Relaxed structures: ZnN6

In ZnN6, every Zn atom was replaced by Cd or Hg. Each began in the structure of ZnN6, and the atoms and the lattice relaxed within its symmetry.

ZnN6 (C2), relaxed in HISS+SOC (our DFT code):
{"group": "C2", "cell": {"a": 11.088, "b": 5.704, "c": 7.237, "beta": 115.96}, "sites": [["N", "2a", 0, 0.4503, 0], ["N", "2a", 0, 0.6453, 0], ["N", "2a", 0, 0.8581, 0], ["N", "2b", 0, 0.1638, 0.5], ["N", "4c", 0.0785, 0.1702, 0.6687], ["N", "4c", 0.1655, 0.659, 0.5163], ["N", "4c", 0.1944, 0.6789, 0.6836], ["N", "4c", 0.2239, 0.7044, 0.8643], ["Zn", "4c", 0.1418, 0.9951, 0.9304]]}

CdN6 (C2), relaxed in HISS+SOC (our DFT code):
{"group": "C2", "cell": {"a": 13.803, "b": 5.726, "c": 5.582, "beta": 104.45}, "sites": [["Cd", "4c", 0.1457, 0.9803, 0.983], ["N", "2a", 0, 0.408, 0], ["N", "2a", 0, 0.604, 0], ["N", "2a", 0, 0.8132, 0], ["N", "2b", 0, 0.1402, 0.5], ["N", "4c", 0.0832, 0.1428, 0.6062], ["N", "4c", 0.1947, 0.7252, 0.3859], ["N", "4c", 0.2153, 0.7198, 0.5936], ["N", "4c", 0.2356, 0.7156, 0.8139]]}

CdN6 (C2), relaxed in LDA (CP2K):
{"group": "C2", "cell": {"a": 13.404, "b": 5.224, "c": 5.267, "beta": 99.68}, "sites": [["Cd", "4c", 0.1418, 0.039, 0.9844], ["N", "2a", 0, 0.3602, 0], ["N", "2a", 0, 0.5837, 0], ["N", "2a", 0, 0.8121, 0], ["N", "2b", 0, 0.1647, 0.5], ["N", "4c", 0.0885, 0.1674, 0.5703], ["N", "4c", 0.1846, 0.6956, 0.355], ["N", "4c", 0.2038, 0.699, 0.5776], ["N", "4c", 0.2197, 0.705, 0.8101]]}

HgN6 (C2), held on the lattice of ZnN6, relaxed in HSE06 (our DFT code) (doubtful: two programs disagree under PBEsol):
{"group": "C2", "cell": {"a": 11.165, "b": 5.78, "c": 7.283, "beta": 116.23}, "sites": [["Hg", "4c", 0.1412, 0.0065, 0.9318], ["N", "2a", 0, 0.3957, 0], ["N", "2a", 0, 0.5918, 0], ["N", "2a", 0, 0.7984, 0], ["N", "2b", 0, 0.2082, 0.5], ["N", "4c", 0.0975, 0.2158, 0.6524], ["N", "4c", 0.1599, 0.6691, 0.4661], ["N", "4c", 0.1868, 0.6808, 0.6348], ["N", "4c", 0.2104, 0.6972, 0.8123]]}

HgN6 (C2), held on the lattice of ZnN6, relaxed in PBEsol (our DFT code) (doubtful: two programs disagree under PBEsol):
{"group": "C2", "cell": {"a": 11.045, "b": 5.58, "c": 7.107, "beta": 115.36}, "sites": [["Hg", "4c", 0.1429, 0.0224, 0.9396], ["N", "2a", 0, 0.369, 0], ["N", "2a", 0, 0.5767, 0], ["N", "2a", 0, 0.7903, 0], ["N", "2b", 0, 0.2044, 0.5], ["N", "4c", 0.1043, 0.2119, 0.646], ["N", "4c", 0.1564, 0.6866, 0.4497], ["N", "4c", 0.1797, 0.6864, 0.6231], ["N", "4c", 0.1956, 0.6888, 0.8027]]}

HgN6 (C2), held on the lattice of ZnN6, relaxed in r2SCAN (our DFT code) (doubtful: two programs disagree under PBEsol):
{"group": "C2", "cell": {"a": 10.979, "b": 5.63, "c": 7.179, "beta": 117.28}, "sites": [["Hg", "4c", 0.1444, 0.0171, 0.9424], ["N", "2a", 0, 0.3688, 0], ["N", "2a", 0, 0.5736, 0], ["N", "2a", 0, 0.7842, 0], ["N", "2b", 0, 0.2041, 0.5], ["N", "4c", 0.1075, 0.2104, 0.6476], ["N", "4c", 0.1543, 0.6966, 0.4492], ["N", "4c", 0.1748, 0.6909, 0.6197], ["N", "4c", 0.1873, 0.6859, 0.7959]]}

HgN6 (C2), held on the lattice of ZnN6, relaxed in HISS+SOC (our DFT code):
{"group": "C2", "cell": {"a": 11.083, "b": 5.704, "c": 7.252, "beta": 116.07}, "sites": [["Hg", "4c", 0.1428, 0.0058, 0.9343], ["N", "2a", 0, 0.394, 0], ["N", "2a", 0, 0.5907, 0], ["N", "2a", 0, 0.799, 0], ["N", "2b", 0, 0.2099, 0.5], ["N", "4c", 0.0953, 0.2164, 0.654], ["N", "4c", 0.1576, 0.6663, 0.4657], ["N", "4c", 0.1862, 0.6807, 0.6336], ["N", "4c", 0.2127, 0.7003, 0.8117]]}
